Relaxed point defects in YGe64 (P-43m)

Each is one defect in a periodic cell, named by the atoms that it adds and removes. Nearby atoms may have rearranged, and its site needn't be the most stable one. Unless it was free, the lattice is the bulk crystal's, which may come from another functional.

One interstitial Ge atom (Ge65Y), relaxed in r2SCAN with the lattice free:
66
Lattice="11.4576 -0.057 0.0065 -0.057 11.4577 0.0062 0.0066 0.0062 11.5345" pbc="T T T"
Ge 2.902 -0.013 0.005
Ge 11.403 2.888 0.012
Ge 8.552 5.71 0.01
Ge 5.668 8.595 0.01
Y 11.161 11.205 0.123
Ge 7.016 1.505 1.447
Ge 1.462 7.059 1.448
Ge 7.134 7.176 1.426
Ge 1.52 1.563 1.485
Ge 4.287 4.33 1.461
Ge 9.965 4.279 1.472
Ge 4.237 10.008 1.471
Ge 10.938 9.083 2.079
Ge 9.037 10.985 2.078
Ge 5.688 0 2.905
Ge 8.537 2.849 2.897
Ge 11.415 5.674 2.912
Ge 5.717 5.76 2.902
Ge 2.807 8.58 2.897
Ge 0.074 0.115 3.042
Ge 2.9 2.943 2.975
Ge 8.512 8.554 2.96
Ge 7.126 4.298 4.338
Ge 4.256 7.169 4.338
Ge 4.274 1.412 4.363
Ge 9.984 1.461 4.395
Ge 1.369 4.316 4.363
Ge 9.961 7.095 4.371
Ge 1.419 10.026 4.396
Ge 7.053 10.003 4.37
Ge 2.869 0.002 5.821
Ge 8.552 -0.014 5.782
Ge 5.69 2.873 5.767
Ge 11.417 2.854 5.827
Ge 2.831 5.732 5.767
Ge 8.544 5.693 5.808
Ge 11.401 8.537 5.789
Ge 5.651 8.587 5.808
Ge 7.109 1.418 7.192
Ge 1.441 1.484 7.192
Ge 4.261 4.303 7.212
Ge 9.993 4.29 7.216
Ge 7.1 7.143 7.21
Ge 1.376 7.151 7.192
Ge 4.247 10.035 7.216
Ge 9.939 9.981 7.18
Ge 11.447 -0.026 8.53
Ge 5.686 0.006 8.639
Ge 8.479 2.932 8.587
Ge 11.421 5.672 8.646
Ge 2.89 8.522 8.587
Ge 8.528 8.57 8.638
Ge 2.838 2.88 8.657
Ge 5.687 5.729 8.656
Ge 9.941 1.523 9.922
Ge 1.48 9.983 9.923
Ge 9.952 7.081 10.023
Ge 7.038 9.994 10.023
Ge 4.27 1.452 10.083
Ge 1.41 4.313 10.083
Ge 7.099 4.315 10.115
Ge 4.273 7.142 10.116
Ge 8.324 0.149 11.372
Ge 0.106 8.367 11.374
Ge 5.642 2.914 11.536
Ge 2.871 5.685 11.536
